Relaxed structures from a DFT study of AlEt2Cl adsorbed on α-cristobalite SiO2(101) with 4.9 single silanols per nm²

They can include metastable forms and reference structures, such as a clean host or a free molecule. Learned potentials proposed many of the starting structures, and made any amorphous part.

A slab (AlC4ClH26O64Si32), relaxed in r2SCAN+rVV10 with the first 40 atoms held:
128
Lattice="12.8567 0 0 -2.0524 12.6918 0 0 0 29" pbc="T T F"
H 7.08 2.814 5
H 3.353 5.987 5
H -0.375 9.16 5
H 8.755 12.333 5
H 1.73 0.184 5.474
H 10.859 3.357 5.474
H 7.132 6.53 5.474
H 3.405 9.703 5.474
O 5.86 1.102 6.332
O 2.133 4.275 6.332
O 11.262 7.448 6.332
O 7.535 10.621 6.332
Si 6.589 2.542 6.355
Si 2.862 5.715 6.355
Si -0.866 8.888 6.355
Si 8.264 12.061 6.355
Si 2.254 0.294 6.843
O 9.267 0.518 6.773
Si 11.383 3.467 6.843
O 5.539 3.691 6.773
Si 7.656 6.64 6.843
O 1.812 6.864 6.773
Si 3.929 9.813 6.843
O 10.941 10.037 6.773
O 0 2.816 6.898
O 9.129 5.989 6.898
O 5.402 9.162 6.898
O 1.675 12.335 6.898
Si 5.232 0.017 7.345
O 2.383 1.84 7.29
Si 1.505 3.19 7.345
O 11.512 5.013 7.29
Si 10.634 6.363 7.345
O 7.785 8.186 7.29
Si 6.907 9.536 7.345
O 4.058 11.358 7.29
O 7.806 2.577 7.414
O 4.078 5.75 7.414
O 0.351 8.923 7.414
O 9.48 12.096 7.414
Si 1.645 8.064 7.849
Si 10.776 11.237 7.847
Si 9.108 1.72 7.852
O 10.409 2.675 7.865
Si 5.378 4.896 7.861
O 6.683 5.845 7.863
O 2.954 9.014 7.866
O -0.774 12.189 7.864
O 1.538 3.84 8.816
O 10.655 7.001 8.824
O 6.995 10.153 8.829
O 5.234 0.615 8.854
O 1.405 7.482 9.335
O 10.535 10.659 9.33
O 8.93 1.151 9.357
O 5.188 4.382 9.385
O 0.143 2.112 10.208
O 9.25 5.296 10.241
O 5.538 8.442 10.198
Si 4.609 0.353 10.322
Si 0.884 3.55 10.257
Si 10.01 6.729 10.273
Si 6.341 9.847 10.259
O 1.75 11.645 10.306
O -0.168 4.722 10.611
O 8.976 7.914 10.632
O 5.297 11.049 10.561
O 3.643 1.574 10.734
Si 11.071 10.829 10.846
Si 9.44 1.342 10.884
Si 5.666 4.562 10.927
Si 1.909 7.643 10.862
O 3.393 7.019 11.001
O -0.329 10.154 10.97
O 10.917 0.747 11.108
O 7.142 3.95 11.13
O -1.621 12.388 11.243
O 9.496 2.893 11.312
Si 4.898 7.481 11.334
O 2.042 9.193 11.296
O 5.817 0.306 11.416
Si 12.476 1.084 11.356
O 2.053 3.585 11.367
Si 8.693 4.293 11.392
O 5.753 6.113 11.4
O 11.184 6.746 11.382
O 7.447 9.856 11.431
Si 1.18 10.562 11.377
Si 5.118 12.182 11.683
O 8.411 0.499 11.82
Si 3.364 2.755 11.814
Si -0.381 5.852 11.755
O 0.911 6.824 11.833
Si 8.805 9.033 11.8
O 10.031 10.082 11.822
O 4.638 3.748 11.868
O 4.994 8.394 12.693
O -0.157 1.778 12.812
O 8.879 4.995 12.847
O 1.284 11.231 12.841
H 5.094 10.334 12.954
O 4.988 11.302 13.106
H 0.737 1.72 13.18
H 9.779 5.031 13.198
O -0.743 5.142 13.172
O 2.953 2.172 13.269
H -0.386 4.262 13.336
H 8.435 7.431 13.315
O 8.704 8.353 13.257
H 4.416 8.229 13.45
H 1.663 10.715 13.571
H 6.858 1.817 13.701
H 4.77 0.361 13.831
H 3.576 1.612 13.754
H 5.581 2.747 14.461
C 6.199 1.85 14.574
C 5.376 0.56 14.725
H 7.043 9.985 14.708
Al 4.387 11.61 14.922
Cl 3.115 9.797 15.009
H 6.839 2.012 15.443
H 4.678 0.646 15.566
C 6.741 10.091 15.754
H 6.659 12.256 15.805
H 6.119 9.225 15.995
C 5.992 11.408 16.008
H 7.654 10.007 16.348
H 5.74 11.492 17.071

A slab (AlC4ClH26O64Si32), relaxed in r2SCAN+rVV10 with the first 40 atoms held:
128
Lattice="12.8567 0 0 -2.0524 12.6918 0 0 0 29" pbc="T T F"
H 7.08 2.814 5
H 3.353 5.987 5
H -0.375 9.16 5
H 8.755 12.333 5
H 1.73 0.184 5.474
H 10.859 3.357 5.474
H 7.132 6.53 5.474
H 3.405 9.703 5.474
O 5.86 1.102 6.332
O 2.133 4.275 6.332
O 11.262 7.448 6.332
O 7.535 10.621 6.332
Si 6.589 2.542 6.355
Si 2.862 5.715 6.355
Si -0.866 8.888 6.355
Si 8.264 12.061 6.355
Si 2.254 0.294 6.843
O 9.267 0.518 6.773
Si 11.383 3.467 6.843
O 5.539 3.691 6.773
Si 7.656 6.64 6.843
O 1.812 6.864 6.773
Si 3.929 9.813 6.843
O 10.941 10.037 6.773
O 0 2.816 6.898
O 9.129 5.989 6.898
O 5.402 9.162 6.898
O 1.675 12.335 6.898
Si 5.232 0.017 7.345
O 2.383 1.84 7.29
Si 1.505 3.19 7.345
O 11.512 5.013 7.29
Si 10.634 6.363 7.345
O 7.785 8.186 7.29
Si 6.907 9.536 7.345
O 4.058 11.358 7.29
O 7.806 2.577 7.414
O 4.078 5.75 7.414
O 0.351 8.923 7.414
O 9.48 12.096 7.414
Si 9.105 1.716 7.847
Si 5.38 4.894 7.85
O 10.403 2.678 7.866
O 6.683 5.848 7.864
Si 1.645 8.062 7.851
O 2.952 9.013 7.864
Si 10.782 11.239 7.85
O -0.775 12.197 7.861
O 5.231 0.651 8.832
O 1.543 3.841 8.818
O 10.628 7.02 8.818
O 6.946 10.167 8.83
O 8.915 1.111 9.333
O 1.402 7.471 9.335
O 10.61 10.663 9.346
O 5.227 4.316 9.353
O 0.075 2.187 10.222
O 5.434 8.568 10.246
Si 4.61 0.429 10.306
Si 0.872 3.595 10.258
O 9.252 5.397 10.339
Si 10.009 6.836 10.289
Si 6.28 9.947 10.281
O 1.797 11.694 10.328
O -0.149 4.804 10.583
O 8.985 8.018 10.649
O 5.286 11.18 10.598
O 3.604 1.644 10.664
Si 9.429 1.315 10.852
Si 5.689 4.572 10.883
Si 1.94 7.659 10.851
Si -1.747 10.89 10.872
O 3.41 7.011 10.982
O 10.905 0.718 11.078
O -0.289 10.245 11.107
O 9.546 2.9 11.172
O 7.169 3.966 11.167
O 5.812 6.14 11.228
O 2.082 9.22 11.224
O -1.597 12.463 11.218
Si 12.444 1.12 11.345
Si 8.728 4.262 11.341
Si 4.916 7.482 11.328
O 5.806 0.481 11.397
O 2.025 3.603 11.389
O 11.213 6.857 11.361
O 7.419 9.935 11.427
Si 1.256 10.6 11.407
Si -0.375 5.931 11.724
O 8.396 0.574 11.844
Si 3.373 2.798 11.782
O 4.644 3.801 11.839
Si 8.786 9.146 11.816
O 10.03 10.175 11.827
Si 5.056 12.285 11.76
O 0.935 6.866 11.852
O -0.234 1.801 12.816
O 5.052 8.183 12.786
O 9.056 4.792 12.906
O 1.428 11.174 12.909
H 10.004 5.005 13.07
O 12.001 5.191 13.104
H 0.617 1.662 13.25
O 3.056 2.184 13.247
H 2.328 11.261 13.246
O 4.708 11.566 13.175
H 6.954 2.602 13.288
H -0.433 4.357 13.343
O 8.73 8.51 13.289
H 5.119 10.714 13.357
H 5.331 7.604 13.51
H 8.055 7.876 13.568
H 3.789 1.964 13.831
C 7.176 2.773 14.348
H 7.866 1.965 14.625
Al 8.127 4.476 14.586
Cl 6.734 6.193 14.591
H 5.144 3.385 14.863
H 5.427 1.631 15.022
H 10.425 6.611 14.954
C 5.877 2.626 15.152
H 10.419 4.113 15.585
C 9.589 4.784 15.847
C 10.092 6.234 15.925
H 6.038 2.743 16.226
H 9.303 6.907 16.265
H 10.936 6.344 16.612
H 9.278 4.452 16.845

A slab (AlC4ClH26O64Si32), relaxed in r2SCAN+rVV10 with the first 40 atoms held:
128
Lattice="12.8567 0 0 -2.0524 12.6918 0 0 0 29" pbc="T T F"
H 7.08 2.814 5
H 3.353 5.987 5
H -0.375 9.16 5
H 8.755 12.333 5
H 1.73 0.184 5.474
H 10.859 3.357 5.474
H 7.132 6.53 5.474
H 3.405 9.703 5.474
O 5.86 1.102 6.332
O 2.133 4.275 6.332
O 11.262 7.448 6.332
O 7.535 10.621 6.332
Si 6.589 2.542 6.355
Si 2.862 5.715 6.355
Si -0.866 8.888 6.355
Si 8.264 12.061 6.355
Si 2.254 0.294 6.843
O 9.267 0.518 6.773
Si 11.383 3.467 6.843
O 5.539 3.691 6.773
Si 7.656 6.64 6.843
O 1.812 6.864 6.773
Si 3.929 9.813 6.843
O 10.941 10.037 6.773
O 0 2.816 6.898
O 9.129 5.989 6.898
O 5.402 9.162 6.898
O 1.675 12.335 6.898
Si 5.232 0.017 7.345
O 2.383 1.84 7.29
Si 1.505 3.19 7.345
O 11.512 5.013 7.29
Si 10.634 6.363 7.345
O 7.785 8.186 7.29
Si 6.907 9.536 7.345
O 4.058 11.358 7.29
O 7.806 2.577 7.414
O 4.078 5.75 7.414
O 0.351 8.923 7.414
O 9.48 12.096 7.414
Si 9.108 1.721 7.849
Si 1.653 8.065 7.85
Si 10.78 11.235 7.847
O 10.411 2.675 7.865
Si 5.372 4.889 7.852
O 6.679 5.841 7.864
O 2.952 9.024 7.861
O -0.779 12.198 7.866
O 5.263 0.669 8.819
O 1.499 3.851 8.815
O 10.673 6.99 8.832
O 6.91 10.172 8.831
O 5.138 4.297 9.337
O 1.482 7.484 9.343
O 10.59 10.628 9.332
O 8.949 1.142 9.35
O 1.758 11.703 10.23
Si 4.605 0.42 10.266
O 0.14 2.219 10.338
Si 0.888 3.663 10.287
O 9.177 5.386 10.262
Si 10.017 6.77 10.288
O 5.536 8.514 10.324
Si 6.292 9.944 10.306
O 3.583 1.624 10.61
O 9.021 8 10.609
O -0.143 4.838 10.654
O 5.283 11.154 10.667
Si -1.743 10.827 10.849
Si 9.425 1.388 10.877
Si 5.682 4.484 10.852
Si 1.991 7.709 10.866
O 7.15 3.833 10.984
O 10.907 0.778 11.137
O 3.45 7.063 11.094
O -0.269 10.224 11.067
O 9.553 2.953 11.235
O 5.825 6.045 11.223
O 2.142 9.281 11.211
O -1.62 12.412 11.17
Si 12.464 1.079 11.33
Si 8.658 4.296 11.338
Si 1.269 10.627 11.345
O 5.766 0.428 11.388
O 2.097 3.694 11.351
O 11.161 6.763 11.429
Si 4.992 7.422 11.401
O 7.489 9.997 11.395
Si 3.36 2.768 11.734
O 8.386 0.616 11.838
Si -0.333 5.97 11.818
O 0.916 6.993 11.825
Si 8.791 9.112 11.764
O 10.081 10.092 11.844
Si 5.057 12.31 11.784
O 4.676 3.696 11.854
O 8.797 4.981 12.802
O 1.437 11.293 12.821
O -0.088 1.607 12.898
O 5.155 7.997 12.905
H 0.853 1.838 13.072
O 2.864 2.067 13.127
H 6.053 8.086 13.245
O 8.442 8.404 13.184
O -0.386 5.337 13.293
H 2.284 11.158 13.262
O 4.743 11.701 13.251
H 8.505 12.166 13.255
H 3.303 1.264 13.429
H 8.868 7.564 13.383
H 9.085 4.398 13.52
H 11.796 4.707 13.577
H 5.477 11.489 13.837
C 8.786 12.293 14.305
H 9.479 11.467 14.513
Al 11.841 1.272 14.575
Cl 10.527 3.043 14.668
H -0.33 12.634 14.653
H 8.843 0.21 14.949
H 7.07 11.144 15.05
C 7.534 12.133 15.177
H 1.077 2.317 15.552
C 1.441 0.178 15.685
C 0.515 1.403 15.784
H -1.098 11.972 16.073
H 2.371 0.307 16.248
H 7.754 12.222 16.243
H 0.189 1.534 16.821

A slab (AlC4ClH26O64Si32), relaxed in r2SCAN+rVV10 with the first 40 atoms held:
128
Lattice="12.8567 0 0 -2.0524 12.6918 0 0 0 29" pbc="T T F"
H 7.08 2.814 5
H 3.353 5.987 5
H -0.375 9.16 5
H 8.755 12.333 5
H 1.73 0.184 5.474
H 10.859 3.357 5.474
H 7.132 6.53 5.474
H 3.405 9.703 5.474
O 5.86 1.102 6.332
O 2.133 4.275 6.332
O 11.262 7.448 6.332
O 7.535 10.621 6.332
Si 6.589 2.542 6.355
Si 2.862 5.715 6.355
Si -0.866 8.888 6.355
Si 8.264 12.061 6.355
Si 2.254 0.294 6.843
O 9.267 0.518 6.773
Si 11.383 3.467 6.843
O 5.539 3.691 6.773
Si 7.656 6.64 6.843
O 1.812 6.864 6.773
Si 3.929 9.813 6.843
O 10.941 10.037 6.773
O 0 2.816 6.898
O 9.129 5.989 6.898
O 5.402 9.162 6.898
O 1.675 12.335 6.898
Si 5.232 0.017 7.345
O 2.383 1.84 7.29
Si 1.505 3.19 7.345
O 11.512 5.013 7.29
Si 10.634 6.363 7.345
O 7.785 8.186 7.29
Si 6.907 9.536 7.345
O 4.058 11.358 7.29
O 7.806 2.577 7.414
O 4.078 5.75 7.414
O 0.351 8.923 7.414
O 9.48 12.096 7.414
Si 1.642 8.062 7.847
Si 10.784 11.24 7.849
Si 9.106 1.722 7.858
O 10.41 2.674 7.863
Si 5.376 4.892 7.856
O 6.68 5.847 7.864
O 2.954 9.01 7.867
O -0.773 12.195 7.864
O 5.265 0.653 8.826
O 1.547 3.838 8.818
O 10.679 7.009 8.82
O 6.906 10.126 8.854
O 1.356 7.473 9.319
O 8.931 1.184 9.374
O 5.185 4.321 9.355
O 10.61 10.672 9.353
O 0.15 2.106 10.199
O 9.249 5.285 10.186
O 1.86 11.612 10.249
Si 4.636 0.369 10.281
Si 0.895 3.544 10.256
Si 10.033 6.697 10.254
Si 6.285 9.894 10.328
O 5.508 8.484 10.384
O 3.58 1.538 10.637
O -0.16 4.714 10.607
O 8.982 7.877 10.618
O 5.313 11.12 10.707
Si 1.927 7.608 10.826
Si 9.431 1.373 10.907
Si 5.669 4.502 10.891
O 3.39 6.936 10.862
Si -1.715 10.859 10.873
O 10.91 0.768 11.112
O 7.158 3.908 11.089
O -0.244 10.251 11.088
O 2.097 9.16 11.239
O 9.535 2.93 11.341
O 5.771 6.054 11.322
O -1.644 12.408 11.308
O 5.808 0.425 11.391
Si 12.46 1.115 11.368
O 2.059 3.57 11.376
Si 8.691 4.303 11.357
O 11.18 6.719 11.39
Si 4.849 7.386 11.392
O 7.502 9.899 11.415
Si 1.315 10.564 11.369
Si 8.838 9.058 11.694
Si 3.363 2.693 11.756
O 4.652 3.665 11.83
Si -0.362 5.84 11.756
O 0.915 6.827 11.82
O 10.111 10.019 11.806
Si 5.072 12.28 11.819
O 8.406 0.574 11.862
O -0.163 1.853 12.803
O 8.864 5.11 12.775
O 1.524 11.217 12.842
O 4.649 7.944 12.879
H 8.642 7.309 13.127
H 0.734 1.788 13.163
O 2.981 2.017 13.187
H 9.711 4.994 13.228
O -0.707 5.124 13.172
O 8.658 8.284 13.173
H 2.408 11.138 13.226
H -0.386 4.224 13.304
O 4.702 11.667 13.268
H 8.549 11.719 13.339
H 3.433 1.206 13.439
H 5.326 8.307 13.47
H 5.33 11.117 13.761
H 11.468 0.081 14.443
C 8.797 11.873 14.393
H 10.464 10.488 14.533
H 10.607 6.766 14.698
H 7.857 12.097 14.903
Al 8.472 8.979 14.986
Cl 6.31 9.453 15.006
C 9.49 10.649 15.012
H 8.201 6.54 15.623
C 10.343 6.878 15.754
C 8.888 7.332 15.953
H 9.729 10.867 16.061
H 10.555 5.917 16.233
H 11.049 7.603 16.166
H 8.681 7.45 17.022

A slab (H16O64Si32), relaxed in r2SCAN+rVV10 with the first 40 atoms held:
112
Lattice="12.8567 0 0 -2.0524 12.6918 0 0 0 25" pbc="T T F"
H 7.08 2.814 5
H 3.353 5.987 5
H -0.375 9.16 5
H 8.755 12.333 5
H 1.73 0.184 5.474
H 10.859 3.357 5.474
H 7.132 6.53 5.474
H 3.405 9.703 5.474
O 5.86 1.102 6.332
O 2.133 4.275 6.332
O 11.262 7.448 6.332
O 7.535 10.621 6.332
Si 6.589 2.542 6.355
Si 2.862 5.715 6.355
Si -0.866 8.888 6.355
Si 8.264 12.061 6.355
Si 2.254 0.294 6.843
O 9.267 0.518 6.773
Si 11.383 3.467 6.843
O 5.539 3.691 6.773
Si 7.656 6.64 6.843
O 1.812 6.864 6.773
Si 3.929 9.813 6.843
O 10.941 10.037 6.773
O 0 2.816 6.898
O 9.129 5.989 6.898
O 5.402 9.162 6.898
O 1.675 12.335 6.898
Si 5.232 0.017 7.345
O 2.383 1.84 7.29
Si 1.505 3.19 7.345
O 11.512 5.013 7.29
Si 10.634 6.363 7.345
O 7.785 8.186 7.29
Si 6.907 9.536 7.345
O 4.058 11.358 7.29
O 7.806 2.577 7.414
O 4.078 5.75 7.414
O 0.351 8.923 7.414
O 9.48 12.096 7.414
Si 1.645 8.064 7.849
Si 9.106 1.719 7.854
O 10.408 2.674 7.863
Si 5.377 4.893 7.854
O 6.68 5.847 7.865
O 2.954 9.014 7.866
Si 10.782 11.239 7.852
O -0.774 12.195 7.862
O 5.259 0.654 8.826
O 1.538 3.835 8.821
O 10.653 7.006 8.822
O 6.931 10.142 8.841
O 1.401 7.487 9.336
O 8.918 1.157 9.358
O 5.179 4.338 9.361
O 10.605 10.671 9.353
O 0.074 2.161 10.213
O 9.192 5.346 10.232
O 1.785 11.649 10.236
Si 4.597 0.388 10.268
Si 0.86 3.576 10.255
Si 9.985 6.761 10.265
O 5.458 8.521 10.303
Si 6.286 9.916 10.3
O 3.563 1.581 10.607
O -0.163 4.777 10.589
O 8.974 7.969 10.61
O 5.286 11.145 10.615
Si 9.393 1.371 10.894
Si 5.644 4.522 10.902
Si 1.905 7.662 10.862
Si 11.08 10.886 10.888
O 3.373 7.013 11.015
O 10.866 0.763 11.137
O 7.124 3.928 11.13
O -0.304 10.274 11.135
O 9.503 2.937 11.275
O 5.736 6.078 11.338
O 2.054 9.22 11.264
O -1.659 12.454 11.264
O 5.756 0.42 11.396
Si 12.415 1.136 11.366
O 2.017 3.582 11.386
Si 8.668 4.314 11.373
O 11.149 6.762 11.386
Si 4.885 7.451 11.37
O 7.44 9.918 11.429
Si 1.249 10.617 11.375
Si 3.331 2.711 11.746
Si -0.398 5.888 11.747
O 8.345 0.588 11.845
O 4.604 3.706 11.836
O 0.878 6.88 11.838
Si 8.785 9.079 11.784
O 10.023 10.119 11.83
Si 5.035 12.266 11.757
O -0.215 1.847 12.818
O 8.862 5.019 12.832
O 5.012 8.19 12.818
O 1.491 11.3 12.835
H 0.684 1.791 13.17
O 2.977 1.999 13.168
H 9.763 5.021 13.182
O -0.742 5.148 13.155
H 8.56 7.408 13.242
O 8.643 8.367 13.226
H 2.4 11.263 13.166
O 4.691 11.547 13.177
H 3.354 1.128 13.335
H -0.437 4.24 13.264
H 5.14 10.716 13.367
H 4.963 7.649 13.608

The free adsorbate (AlC4ClH10), relaxed in r2SCAN+rVV10:
16
AlC4ClH10
Al -0.703 -0.602 -0.228
C -0.838 2.334 -0.351
C -1.65 1.057 -0.602
H -0.501 2.403 0.686
H -1.415 3.238 -0.562
H 0.058 2.371 -0.975
H -2.008 1.029 -1.638
H -2.568 1.065 0
C 1.743 -2.096 0.562
C 1.092 -0.709 0.524
H 1.136 -2.808 1.122
H 1.862 -2.51 -0.441
H 2.733 -2.069 1.025
H 1.728 0 -0.021
H 1.037 -0.291 1.539
Cl -1.706 -2.415 -0.641
